Relaxed structures from a DFT study of the MnP-type PtSi(010) / 4 atomic planes of hcp Ru(0001) / MnP-type PtSi(010) junction

They can include metastable forms and reference structures, such as a clean host or a free molecule. Learned potentials proposed many of the starting structures, and made any amorphous part.

The stack (Pt85Ru64Si85), relaxed in r2SCAN under constraints:
234
Lattice="5.5471 0 0 0 18.1478 0 0 0 47" pbc="T T F"
Pt 3.725 0.674 6.5
Pt 0.952 1.354 6.5
Si 4.75 3.018 6.5
Si 1.976 5.059 6.5
Pt 3.725 6.723 6.5
Pt 0.952 7.403 6.5
Si 4.75 9.067 6.5
Si 1.976 11.108 6.5
Pt 3.725 12.773 6.5
Pt 0.952 13.452 6.5
Si 4.75 15.117 6.5
Si 1.976 17.157 6.5
Si 2.769 2.034 8.3
Pt 1.02 3.699 8.3
Pt 3.794 4.378 8.3
Si 5.542 6.043 8.3
Si 2.769 8.083 8.3
Pt 1.02 9.748 8.3
Pt 3.794 10.427 8.3
Si 5.542 12.092 8.3
Si 2.769 14.133 8.3
Pt 1.02 15.797 8.3
Pt 3.794 16.477 8.3
Si 5.542 18.141 8.3
Pt 3.725 0.674 10.1
Pt 0.952 1.354 10.1
Si 4.75 3.018 10.1
Si 1.976 5.059 10.1
Pt 3.725 6.723 10.1
Pt 0.952 7.403 10.1
Si 4.75 9.067 10.1
Si 1.976 11.108 10.1
Pt 3.725 12.773 10.1
Pt 0.952 13.452 10.1
Si 4.75 15.117 10.1
Si 1.976 17.157 10.1
Si 2.764 2.03 11.903
Pt 1.007 3.699 11.907
Pt 3.776 4.365 11.896
Si 5.517 6.032 11.885
Si 2.747 8.084 11.891
Pt 1.003 9.756 11.883
Pt 3.781 10.425 11.904
Si 5.536 12.093 11.893
Si 2.769 14.138 11.896
Pt 1.017 15.82 11.901
Pt 3.792 16.463 11.904
Si 5.54 18.144 11.903
Pt 3.749 0.667 13.683
Pt 0.979 1.356 13.693
Si 4.764 2.986 13.679
Si 1.935 5.052 13.725
Pt 3.674 6.736 13.694
Pt 0.901 7.379 13.674
Si 4.706 9.06 13.711
Si 1.985 11.147 13.66
Pt 3.755 12.774 13.687
Pt 0.978 13.466 13.657
Si 4.763 15.12 13.718
Si 1.994 17.162 13.715
Pt 0.951 9.84 15.322
Pt 3.742 4.27 15.364
Si 2.788 2.066 15.527
Si 5.405 6.09 15.531
Si 2.602 8.063 15.499
Pt 3.74 10.332 15.546
Si 0.018 12.051 15.483
Si 2.798 14.162 15.495
Pt 1.017 15.814 15.493
Pt 3.792 16.459 15.514
Si 0.014 18.122 15.507
Pt 0.975 3.802 15.574
Pt 3.503 6.505 17.045
Pt 1.097 1.305 17.107
Pt 0.747 7.672 17.125
Pt 3.9 12.823 17.08
Pt 1.116 13.368 17.115
Pt 3.868 0.726 17.162
Si 4.923 15.147 17.397
Si 2.091 17.138 17.378
Si 5.019 3.177 17.476
Si 1.403 5.272 17.536
Si 4.168 8.868 17.514
Si 2.281 10.987 17.457
Ru 2.495 9.28 19.241
Ru 1.129 16.107 19.3
Ru 3.879 16.2 19.27
Ru 5.35 4.797 19.373
Ru 1.088 11.622 19.406
Ru 2.575 13.84 19.427
Ru 5.221 13.806 19.439
Ru 2.442 0.31 19.49
Ru 5.36 0.294 19.464
Ru 1.134 2.545 19.518
Ru 3.901 2.483 19.464
Ru 2.623 4.816 19.512
Ru 5.408 9.297 19.468
Ru 3.932 11.547 19.487
Ru 1.188 6.998 19.627
Ru 3.964 7.049 19.591
Ru 2.542 15.417 21.425
Ru 5.321 1.808 21.547
Ru 2.506 10.818 21.502
Ru 5.33 10.857 21.54
Ru 1.162 13.149 21.496
Ru 3.885 13.106 21.536
Ru 5.255 15.413 21.465
Ru 1.107 17.637 21.51
Ru 3.908 17.683 21.533
Ru 2.501 1.826 21.582
Ru 1.16 4.099 21.599
Ru 3.959 4.06 21.626
Ru 1.19 8.584 21.648
Ru 3.943 8.625 21.561
Ru 2.603 6.333 21.654
Ru 5.31 6.325 21.654
Ru 2.485 0.274 23.625
Ru 1.179 11.608 23.615
Ru 3.904 11.61 23.644
Ru 2.542 13.879 23.608
Ru 5.286 13.858 23.582
Ru 1.144 16.117 23.605
Ru 3.887 16.122 23.593
Ru 5.284 0.251 23.655
Ru 1.149 2.547 23.701
Ru 3.913 2.536 23.687
Ru 2.59 9.323 23.721
Ru 5.311 9.342 23.68
Ru 2.56 4.812 23.759
Ru 5.328 4.809 23.758
Ru 1.141 7.066 23.758
Ru 3.976 7.079 23.807
Ru 5.293 15.458 25.638
Ru 5.373 10.904 25.672
Ru 1.145 13.138 25.701
Ru 2.54 15.421 25.693
Ru 1.098 17.62 25.72
Ru 3.797 17.624 25.693
Ru 2.545 1.826 25.785
Ru 5.261 1.776 25.769
Ru 1.198 4.072 25.823
Ru 3.926 4.074 25.826
Ru 1.163 8.704 25.831
Ru 3.996 8.661 25.827
Ru 2.534 10.879 25.766
Ru 2.559 6.368 25.874
Ru 3.976 13.144 25.923
Ru 5.347 6.321 26.104
Si 2.429 13.629 27.597
Si 5.488 13.928 27.622
Si 4.714 0.384 27.665
Si 0.925 2.191 27.729
Si 4.088 11.581 27.743
Si 1.19 7.447 27.846
Si 3.659 5.853 27.893
Pt 2.371 0.211 27.966
Pt 2.851 9.557 28.226
Pt 0.15 9.884 28.18
Pt 0.029 16.317 28.244
Pt 2.792 3.522 28.337
Pt 5.533 4.367 28.313
Pt 2.795 15.752 28.474
Pt 2.768 7.142 29.814
Si 1.716 10.939 29.823
Pt 5.414 12.579 29.75
Si 4.545 2.907 29.939
Si 4.538 8.849 29.924
Si 4.538 14.938 29.939
Pt 5.515 0.619 29.952
Si 1.754 4.887 29.974
Pt 5.543 6.612 30.035
Pt 2.66 13.261 30.045
Si 1.751 17.129 30.051
Pt 2.763 1.335 30.366
Si 0.941 13.96 31.631
Si 3.737 5.939 31.726
Si 0.98 7.957 31.732
Pt 2.728 9.605 31.675
Pt 5.502 10.286 31.744
Si 3.755 11.922 31.688
Pt 5.529 16.314 31.737
Si 0.922 1.959 31.782
Pt 5.494 4.237 31.774
Pt 2.744 15.665 31.798
Si 3.817 17.975 31.779
Pt 2.724 3.67 31.897
Pt 2.773 7.302 33.526
Si 4.533 8.951 33.537
Si 1.764 10.959 33.503
Pt 0.018 12.658 33.497
Pt 2.793 13.272 33.532
Si 4.534 14.969 33.545
Pt 0.013 0.535 33.56
Pt 2.788 1.206 33.558
Si 4.541 2.887 33.569
Si 1.755 4.994 33.61
Pt 5.537 6.615 33.553
Si 1.766 17.015 33.558
Si 0.978 1.905 35.342
Pt 2.726 3.57 35.342
Pt 5.5 4.249 35.342
Si 3.751 5.914 35.342
Si 0.978 7.955 35.342
Pt 2.726 9.619 35.342
Pt 5.5 10.299 35.342
Si 3.751 11.963 35.342
Si 0.978 14.004 35.342
Pt 2.726 15.668 35.342
Pt 5.5 16.348 35.342
Si 3.751 18.013 35.342
Pt 0.021 0.545 37.142
Pt 2.795 1.225 37.142
Si 4.543 2.889 37.142
Si 1.77 4.93 37.142
Pt 0.021 6.594 37.142
Pt 2.795 7.274 37.142
Si 4.543 8.939 37.142
Si 1.77 10.979 37.142
Pt 0.021 12.644 37.142
Pt 2.795 13.323 37.142
Si 4.543 14.988 37.142
Si 1.77 17.028 37.142
Si 0.978 1.905 38.942
Pt 2.726 3.57 38.942
Pt 5.5 4.249 38.942
Si 3.751 5.914 38.942
Si 0.978 7.955 38.942
Pt 2.726 9.619 38.942
Pt 5.5 10.299 38.942
Si 3.751 11.963 38.942
Si 0.978 14.004 38.942
Pt 2.726 15.668 38.942
Pt 5.5 16.348 38.942
Si 3.751 18.013 38.942

The stack (Pt87Ru64Si87), relaxed in r2SCAN under constraints:
238
Lattice="5.5471 0 0 0 18.1478 0 0 0 47" pbc="T T F"
Si 2.92 0.046 6.5
Si 0.147 2.087 6.5
Pt 1.896 3.752 6.5
Pt 4.669 4.431 6.5
Si 2.92 6.096 6.5
Si 0.147 8.136 6.5
Pt 1.896 9.801 6.5
Pt 4.669 10.48 6.5
Si 2.92 12.145 6.5
Si 0.147 14.186 6.5
Pt 1.896 15.85 6.5
Pt 4.669 16.53 6.5
Pt 4.738 0.727 8.3
Pt 1.964 1.406 8.3
Si 3.713 3.071 8.3
Si 0.939 5.112 8.3
Pt 4.738 6.776 8.3
Pt 1.964 7.456 8.3
Si 3.713 9.12 8.3
Si 0.939 11.161 8.3
Pt 4.738 12.825 8.3
Pt 1.964 13.505 8.3
Si 3.713 15.17 8.3
Si 0.939 17.21 8.3
Si 2.92 0.046 10.1
Si 0.147 2.087 10.1
Pt 1.896 3.752 10.1
Pt 4.669 4.431 10.1
Si 2.92 6.096 10.1
Si 0.147 8.136 10.1
Pt 1.896 9.801 10.1
Pt 4.669 10.48 10.1
Si 2.92 12.145 10.1
Si 0.147 14.186 10.1
Pt 1.896 15.85 10.1
Pt 4.669 16.53 10.1
Si 0.911 11.202 11.85
Pt 1.958 13.487 11.819
Pt 4.719 0.75 11.884
Pt 1.947 1.374 11.889
Si 3.691 3.096 11.916
Si 0.92 5.155 11.855
Pt 4.72 6.795 11.886
Pt 1.96 7.439 11.871
Si 3.76 9.14 11.927
Si 3.719 15.164 11.905
Si 0.905 17.187 11.902
Pt 4.738 12.865 12.041
Pt 1.95 9.791 13.485
Pt 1.861 3.818 13.605
Si 0.045 2.152 13.705
Si 2.916 6.154 13.746
Si 0.14 8.158 13.701
Si 2.962 12.1 13.65
Pt 1.904 15.817 13.667
Pt 4.691 16.507 13.7
Si 2.896 18.099 13.671
Pt 4.646 4.441 13.767
Pt 4.743 10.509 13.859
Si 0.119 14.148 13.941
Pt 1.791 1.379 15.144
Pt 4.549 0.734 15.294
Pt 1.993 13.399 15.335
Pt 4.604 6.861 15.419
Si 1.079 11.138 15.377
Si 3.447 3.159 15.487
Si 0.98 5.194 15.5
Pt 1.818 7.523 15.454
Si 3.676 9.144 15.489
Si 3.646 15.098 15.468
Si 0.868 17.276 15.462
Pt 4.801 12.708 15.96
Pt 2.047 9.892 17.177
Pt 2.415 4.353 17.328
Pt 4.387 2.355 17.511
Pt 5.249 5.042 17.543
Pt 4.795 8.877 17.576
Pt 3.579 16.147 17.591
Pt 0.792 16.345 17.621
Pt 2.29 0.538 17.726
Si 0.965 7.163 17.846
Si 3.587 11.626 17.839
Si 2.079 14.157 17.804
Si 3.625 6.764 17.87
Si 0.514 11.585 17.914
Si 4.988 14.193 17.886
Si 4.861 0.12 18.145
Si 1.091 2.548 18.056
Ru 0.772 13.218 19.648
Ru 2.21 6.326 19.719
Ru 3.518 13.237 19.663
Ru 2.149 10.904 19.832
Ru 4.873 10.854 19.767
Ru 3.647 4.05 19.928
Ru 4.98 6.35 19.925
Ru 3.505 8.636 19.899
Ru 0.831 8.651 19.862
Ru 0.803 4.105 19.953
Ru 2.157 15.517 19.993
Ru 4.961 15.548 20.001
Ru 3.492 17.727 20.03
Ru 0.864 17.764 20.029
Ru 2.251 1.843 20.115
Ru 4.981 1.849 20.09
Ru 3.547 7.093 21.941
Ru 2.172 9.393 21.938
Ru 4.939 9.351 21.941
Ru 0.77 11.663 21.944
Ru 3.551 11.681 21.928
Ru 2.213 4.805 22.001
Ru 4.963 4.829 22.04
Ru 0.83 7.097 21.961
Ru 2.154 13.918 21.979
Ru 4.945 13.899 21.954
Ru 0.803 2.56 22.138
Ru 3.616 2.572 22.14
Ru 0.783 16.2 22.081
Ru 3.556 16.179 22.123
Ru 2.179 0.299 22.209
Ru 4.961 0.299 22.155
Ru 3.556 8.629 24.038
Ru 0.8 8.657 24.027
Ru 4.951 10.923 24.044
Ru 2.197 6.345 24.052
Ru 4.962 6.374 24.1
Ru 2.166 10.926 24.053
Ru 0.798 13.146 24.085
Ru 3.545 13.17 24.063
Ru 0.811 4.109 24.185
Ru 3.579 4.116 24.207
Ru 2.136 15.447 24.205
Ru 4.967 15.422 24.162
Ru 2.196 1.815 24.277
Ru 4.953 1.82 24.281
Ru 0.759 17.719 24.317
Ru 3.605 17.705 24.269
Ru 0.858 7.158 26.128
Ru 4.935 9.346 26.064
Ru 2.191 9.356 26.071
Ru 3.532 7.125 26.174
Ru 3.565 11.637 26.177
Ru 2.203 13.898 26.231
Ru 4.909 13.852 26.153
Ru 0.822 2.579 26.313
Ru 3.52 2.582 26.32
Ru 2.163 4.826 26.27
Ru 4.982 4.875 26.273
Ru 0.729 16.114 26.304
Ru 3.582 16.071 26.303
Ru 2.174 0.267 26.421
Ru 0.792 11.622 26.421
Ru 4.96 0.329 26.605
Si 5.135 6.736 28.099
Si 2.324 10.935 28.204
Si 4.798 10.947 28.185
Si 0.795 13.221 28.222
Si 3.782 4.686 28.303
Si 3.673 17.337 28.348
Si 1.097 0.909 28.414
Pt 2.022 6.451 28.428
Pt 3.557 8.757 28.415
Pt 0.746 9.004 28.447
Pt 4.722 14.954 28.649
Pt 2.003 15.334 28.67
Pt 4.806 2.469 28.776
Pt 1.993 3.238 28.811
Pt 4.964 12.365 30.225
Si 3.138 14.055 30.333
Pt 2.075 17.747 30.312
Si 3.081 1.877 30.431
Si 0.301 3.879 30.426
Si 0.318 16.056 30.372
Pt 4.849 0.167 30.452
Si 3.095 7.78 30.509
Si 0.477 10.068 30.519
Pt 2.197 11.808 30.539
Pt 4.92 6.122 30.551
Pt 2.143 5.437 30.856
Si 3.93 10.973 32.059
Si 1.122 0.834 32.203
Si 1.069 6.985 32.226
Pt 4.886 8.613 32.22
Si 1.129 13.052 32.241
Pt 4.909 14.659 32.199
Pt 2.136 15.373 32.209
Si 3.896 16.993 32.198
Pt 4.914 2.515 32.252
Si 3.949 4.796 32.31
Pt 2.135 9.309 32.25
Pt 2.138 3.097 32.366
Pt 4.854 12.277 33.939
Pt 4.878 0.166 34.026
Si 0.334 3.89 34.04
Pt 2.079 5.593 34.008
Si 3.116 7.927 34.025
Si 0.329 9.969 34.016
Si 3.113 13.979 33.999
Si 0.336 15.988 34.016
Pt 2.095 17.652 34.027
Si 3.117 1.796 34.091
Pt 4.859 6.247 34.067
Pt 2.086 11.655 34.067
Si 1.122 0.877 35.823
Pt 4.921 2.542 35.823
Pt 2.147 3.221 35.823
Si 3.896 4.886 35.823
Si 1.122 6.926 35.823
Pt 4.921 8.591 35.823
Pt 2.147 9.27 35.823
Si 3.896 10.935 35.823
Si 1.122 12.976 35.823
Pt 4.921 14.64 35.823
Pt 2.147 15.32 35.823
Si 3.896 16.984 35.823
Pt 4.852 0.197 37.623
Si 3.104 1.861 37.623
Si 0.33 3.902 37.623
Pt 2.079 5.566 37.623
Pt 4.852 6.246 37.623
Si 3.104 7.91 37.623
Si 0.33 9.951 37.623
Pt 2.079 11.615 37.623
Pt 4.852 12.295 37.623
Si 3.104 13.96 37.623
Si 0.33 16 37.623
Pt 2.079 17.665 37.623
Si 1.122 0.877 39.423
Pt 4.921 2.542 39.423
Pt 2.147 3.221 39.423
Si 3.896 4.886 39.423
Si 1.122 6.926 39.423
Pt 4.921 8.591 39.423
Pt 2.147 9.27 39.423
Si 3.896 10.935 39.423
Si 1.122 12.976 39.423
Pt 4.921 14.64 39.423
Pt 2.147 15.32 39.423
Si 3.896 16.984 39.423

The stack (Pt88Ru64Si88), relaxed in r2SCAN under constraints:
240
Lattice="5.5471 0 0 0 18.1478 0 0 0 47" pbc="T T F"
Pt 3.725 0.674 6.5
Pt 0.952 1.354 6.5
Si 4.75 3.018 6.5
Si 1.976 5.059 6.5
Pt 3.725 6.723 6.5
Pt 0.952 7.403 6.5
Si 4.75 9.067 6.5
Si 1.976 11.108 6.5
Pt 3.725 12.773 6.5
Pt 0.952 13.452 6.5
Si 4.75 15.117 6.5
Si 1.976 17.157 6.5
Si 2.769 2.034 8.3
Pt 1.02 3.699 8.3
Pt 3.794 4.378 8.3
Si 5.542 6.043 8.3
Si 2.769 8.083 8.3
Pt 1.02 9.748 8.3
Pt 3.794 10.427 8.3
Si 5.542 12.092 8.3
Si 2.769 14.133 8.3
Pt 1.02 15.797 8.3
Pt 3.794 16.477 8.3
Si 5.542 18.141 8.3
Pt 3.725 0.674 10.1
Pt 0.952 1.354 10.1
Si 4.75 3.018 10.1
Si 1.976 5.059 10.1
Pt 3.725 6.723 10.1
Pt 0.952 7.403 10.1
Si 4.75 9.067 10.1
Si 1.976 11.108 10.1
Pt 3.725 12.773 10.1
Pt 0.952 13.452 10.1
Si 4.75 15.117 10.1
Si 1.976 17.157 10.1
Pt 0.984 3.713 11.844
Si 5.518 0.026 11.913
Si 2.747 2.073 11.873
Si 5.517 6.019 11.871
Si 2.77 8.057 11.913
Pt 1.022 9.769 11.865
Pt 3.795 10.38 11.891
Si 0.021 12.073 11.885
Si 2.765 14.136 11.89
Pt 1.022 15.824 11.912
Pt 3.79 16.458 11.879
Pt 3.765 4.378 11.999
Pt 3.672 0.737 13.648
Pt 0.95 7.373 13.581
Pt 3.815 12.711 13.604
Si 4.862 15.043 13.634
Pt 0.895 1.44 13.733
Si 1.944 5.093 13.685
Si 4.705 9.035 13.73
Si 2.057 11.079 13.693
Pt 1.052 13.412 13.705
Si 1.844 17.247 13.743
Pt 3.722 6.727 13.789
Si 4.698 3.093 13.878
Pt 3.639 16.381 15.048
Pt 0.972 9.672 15.207
Si 2.616 2.116 15.415
Si 5.519 11.991 15.418
Si 2.865 14.14 15.41
Si 5.308 18.124 15.439
Pt 0.924 3.939 15.5
Pt 3.72 10.371 15.549
Pt 0.868 15.961 15.507
Si 5.514 6.162 15.57
Si 2.794 8.1 15.588
Pt 3.702 4.365 15.732
Pt 1.055 13.541 16.944
Pt 1.09 7.514 17.225
Pt 3.886 6.769 17.294
Pt 3.851 12.786 17.257
Pt 5.243 0.881 17.594
Pt 2.483 1.259 17.583
Pt 0.602 10.958 17.593
Si 2.035 5.332 17.676
Pt 3.536 16.845 17.697
Si 4.814 8.959 17.835
Si 0.901 3.071 17.911
Si 3.878 3.211 17.898
Si 2.877 10.609 17.899
Si 1.136 17.145 17.879
Si 5.07 14.943 17.974
Si 2.583 14.715 18.24
Ru 3.765 4.971 19.642
Ru 0.99 4.898 19.758
Ru 2.407 7.214 19.804
Ru 5.154 7.209 19.802
Ru 1.025 9.453 19.782
Ru 2.423 2.645 19.929
Ru 5.146 2.62 19.872
Ru 3.75 9.494 19.858
Ru 2.404 11.821 19.914
Ru 5.171 11.766 19.944
Ru 0.979 14.004 19.933
Ru 5.23 16.338 19.892
Ru 1.07 0.43 19.99
Ru 3.767 0.37 19.99
Ru 3.898 13.98 20.003
Ru 2.375 16.303 20.053
Ru 2.382 5.632 21.848
Ru 5.139 5.649 21.847
Ru 1.004 7.918 21.91
Ru 3.768 7.922 21.895
Ru 0.992 3.383 21.984
Ru 3.783 3.396 21.978
Ru 2.341 10.219 21.968
Ru 5.189 10.188 21.953
Ru 0.982 12.468 22.024
Ru 2.415 1.116 22.069
Ru 5.165 1.099 22.063
Ru 3.784 12.436 22.076
Ru 2.406 14.725 22.102
Ru 5.2 14.778 22.087
Ru 1.004 17.018 22.095
Ru 3.79 16.999 22.109
Ru 0.957 4.936 23.998
Ru 3.775 4.927 23.994
Ru 2.369 7.175 23.999
Ru 5.16 7.176 24.011
Ru 3.754 9.445 24.021
Ru 5.174 2.647 24.092
Ru 2.377 2.651 24.102
Ru 0.997 9.426 24.084
Ru 1.033 0.409 24.222
Ru 3.768 0.407 24.238
Ru 2.376 11.74 24.156
Ru 5.193 11.697 24.16
Ru 0.989 13.981 24.197
Ru 3.833 13.973 24.169
Ru 2.389 16.273 24.216
Ru 5.168 16.291 24.222
Ru 2.38 5.592 26.028
Ru 5.093 5.614 26.084
Ru 3.765 7.898 26.074
Ru 0.995 3.425 26.238
Ru 3.752 3.402 26.159
Ru 2.432 10.178 26.196
Ru 5.087 10.158 26.199
Ru 5.182 1.146 26.306
Ru 0.92 7.866 26.289
Ru 0.984 12.415 26.261
Ru 3.785 12.384 26.277
Ru 2.427 14.706 26.254
Ru 5.168 14.744 26.277
Ru 1.004 17.003 26.314
Ru 3.766 16.995 26.321
Ru 2.4 1.092 26.429
Si 2.406 6.931 27.976
Si 1.013 9.46 28.075
Si 2.29 2.856 28.187
Si 5.222 2.971 28.159
Si 5.05 7.22 28.194
Si 3.337 13.693 28.249
Si 1.468 15.422 28.25
Si 4.162 0.722 28.379
Pt 3.635 4.872 28.496
Pt 0.847 5.26 28.589
Pt 3.322 8.945 28.58
Pt 0.078 13.556 28.612
Pt 2.322 11.581 28.832
Pt 2.273 17.567 28.849
Pt 5.087 16.733 28.941
Pt 5.077 10.969 29.006
Pt 2.458 1.801 30.406
Pt 5.321 8.471 30.541
Si 0.629 0.016 30.562
Pt 5.241 2.25 30.617
Pt 2.409 13.93 30.57
Si 3.341 16.201 30.551
Si 3.528 4.064 30.703
Si 0.802 6.237 30.712
Si 3.37 10.243 30.663
Si 0.605 12.282 30.673
Pt 2.506 7.928 31.039
Pt 5.152 14.659 31.019
Si 1.456 3.105 32.232
Si 4.316 7.108 32.323
Pt 2.425 17.598 32.33
Si 4.2 1.1 32.425
Pt 5.255 4.759 32.377
Pt 5.099 10.893 32.441
Si 1.452 15.297 32.402
Pt 2.481 5.469 32.474
Si 1.295 9.266 32.462
Pt 2.324 11.592 32.454
Si 4.07 13.215 32.456
Pt 5.197 16.982 32.57
Pt 2.381 1.815 34.117
Si 3.398 4.124 34.239
Si 0.627 6.158 34.208
Pt 5.117 8.495 34.184
Si 3.366 10.195 34.221
Si 0.584 12.25 34.232
Pt 2.346 13.931 34.225
Si 3.373 16.272 34.21
Si 0.627 0.184 34.261
Pt 5.159 2.486 34.268
Pt 2.347 7.882 34.258
Pt 5.12 14.558 34.253
Si 4.165 1.128 36.018
Si 1.391 3.168 36.018
Pt 5.19 4.833 36.018
Pt 2.416 5.512 36.018
Si 4.165 7.177 36.018
Si 1.391 9.217 36.018
Pt 5.19 10.882 36.018
Pt 2.416 11.562 36.018
Si 4.165 13.226 36.018
Si 1.391 15.267 36.018
Pt 5.19 16.931 36.018
Pt 2.416 17.611 36.018
Si 0.599 0.143 37.818
Pt 2.348 1.808 37.818
Pt 5.121 2.488 37.818
Si 3.373 4.152 37.818
Si 0.599 6.193 37.818
Pt 2.348 7.857 37.818
Pt 5.121 8.537 37.818
Si 3.373 10.201 37.818
Si 0.599 12.242 37.818
Pt 2.348 13.907 37.818
Pt 5.121 14.586 37.818
Si 3.373 16.251 37.818
Si 4.165 1.128 39.617
Si 1.391 3.168 39.617
Pt 5.19 4.833 39.617
Pt 2.416 5.512 39.617
Si 4.165 7.177 39.617
Si 1.391 9.217 39.617
Pt 5.19 10.882 39.617
Pt 2.416 11.562 39.617
Si 4.165 13.226 39.617
Si 1.391 15.267 39.617
Pt 5.19 16.931 39.617
Pt 2.416 17.611 39.617

One of the parted halves (Pt42Ru64Si42), relaxed in r2SCAN with the first 36 atoms held:
148
Lattice="5.5471 0 0 0 18.1478 0 0 0 47" pbc="T T F"
Pt 3.725 0.674 6.5
Pt 0.952 1.354 6.5
Si 4.75 3.018 6.5
Si 1.976 5.059 6.5
Pt 3.725 6.723 6.5
Pt 0.952 7.403 6.5
Si 4.75 9.067 6.5
Si 1.976 11.108 6.5
Pt 3.725 12.773 6.5
Pt 0.952 13.452 6.5
Si 4.75 15.117 6.5
Si 1.976 17.157 6.5
Si 2.769 2.034 8.3
Pt 1.02 3.699 8.3
Pt 3.794 4.378 8.3
Si 5.542 6.043 8.3
Si 2.769 8.083 8.3
Pt 1.02 9.748 8.3
Pt 3.794 10.427 8.3
Si 5.542 12.092 8.3
Si 2.769 14.133 8.3
Pt 1.02 15.797 8.3
Pt 3.794 16.477 8.3
Si 5.542 18.141 8.3
Pt 3.725 0.674 10.1
Pt 0.952 1.354 10.1
Si 4.75 3.018 10.1
Si 1.976 5.059 10.1
Pt 3.725 6.723 10.1
Pt 0.952 7.403 10.1
Si 4.75 9.067 10.1
Si 1.976 11.108 10.1
Pt 3.725 12.773 10.1
Pt 0.952 13.452 10.1
Si 4.75 15.117 10.1
Si 1.976 17.157 10.1
Si 2.777 2.039 11.896
Pt 1.025 3.719 11.906
Pt 3.8 4.362 11.908
Si 0.002 6.041 11.9
Si 2.768 8.078 11.902
Pt 1.006 9.743 11.904
Pt 3.773 10.415 11.891
Si 5.509 12.079 11.877
Si 2.74 14.136 11.887
Pt 1.001 15.81 11.878
Pt 3.781 16.478 11.905
Si 5.541 18.145 11.897
Pt 3.764 0.682 13.684
Pt 0.991 1.366 13.661
Si 4.784 3.022 13.722
Si 2.013 5.055 13.721
Pt 3.761 6.715 13.675
Pt 0.989 7.396 13.686
Si 4.768 9.031 13.674
Si 1.928 11.099 13.719
Pt 3.65 12.8 13.696
Pt 0.878 13.419 13.659
Si 4.693 15.121 13.716
Si 1.994 17.198 13.665
Pt 3.718 10.318 15.341
Pt 0.91 15.884 15.284
Si 2.84 2.064 15.505
Pt 1.054 3.702 15.511
Pt 3.826 4.368 15.52
Si 0.051 6.011 15.505
Si 2.812 8.104 15.521
Si 5.378 12.114 15.503
Si 2.584 14.147 15.489
Si 0.044 18.109 15.499
Pt 0.961 9.832 15.562
Pt 3.712 16.405 15.565
Pt 3.469 12.575 17.014
Pt 3.964 0.769 17.105
Pt 1.172 1.262 17.141
Pt 1.152 7.32 17.105
Pt 0.706 13.686 17.064
Pt 3.919 6.786 17.167
Si 4.995 3.076 17.432
Si 2.157 5.017 17.404
Si 5.106 9.204 17.503
Si 1.415 11.299 17.513
Si 4.185 14.924 17.522
Si 2.417 17.07 17.554
Ru 1.193 4.013 19.34
Ru 3.939 4.109 19.305
Ru 2.602 15.368 19.324
Ru 5.43 10.845 19.389
Ru 2.736 10.882 19.436
Ru 1.15 17.701 19.429
Ru 5.291 1.728 19.482
Ru 2.645 1.765 19.468
Ru 5.436 6.342 19.471
Ru 2.522 6.354 19.507
Ru 3.969 8.528 19.457
Ru 1.225 8.592 19.506
Ru 4.056 13.121 19.536
Ru 5.494 15.384 19.457
Ru 4.01 17.636 19.526
Ru 1.273 13.073 19.565
Ru 1.231 1.071 21.546
Ru 2.611 3.335 21.496
Ru 5.327 3.327 21.52
Ru 1.19 5.55 21.537
Ru 3.995 5.59 21.549
Ru 5.4 7.863 21.547
Ru 3.956 1.034 21.578
Ru 2.585 7.868 21.599
Ru 1.253 10.146 21.567
Ru 4.022 10.107 21.588
Ru 2.67 12.383 21.589
Ru 5.404 12.383 21.588
Ru 1.256 14.649 21.6
Ru 4.017 14.694 21.558
Ru 2.572 16.903 21.551
Ru 5.401 16.921 21.581
Ru 2.604 1.8 23.692
Ru 5.374 1.785 23.664
Ru 1.204 4.043 23.656
Ru 3.991 4.058 23.672
Ru 2.597 6.312 23.679
Ru 5.385 6.322 23.689
Ru 1.221 8.604 23.703
Ru 4.004 8.585 23.701
Ru 2.642 10.856 23.709
Ru 5.392 10.856 23.711
Ru 1.245 13.12 23.728
Ru 4.018 13.138 23.717
Ru 2.622 15.397 23.698
Ru 5.402 15.401 23.709
Ru 1.238 17.674 23.697
Ru 3.981 17.653 23.707
Ru 1.235 1.076 25.742
Ru 3.97 1.076 25.738
Ru 2.607 3.338 25.726
Ru 5.363 3.333 25.734
Ru 1.198 5.589 25.734
Ru 4.01 5.598 25.731
Ru 5.378 16.948 25.748
Ru 2.597 7.863 25.753
Ru 5.403 7.866 25.751
Ru 1.256 10.131 25.762
Ru 4 10.126 25.775
Ru 2.632 12.412 25.766
Ru 5.388 12.403 25.772
Ru 1.225 14.678 25.77
Ru 4.01 14.682 25.769
Ru 2.614 16.948 25.762
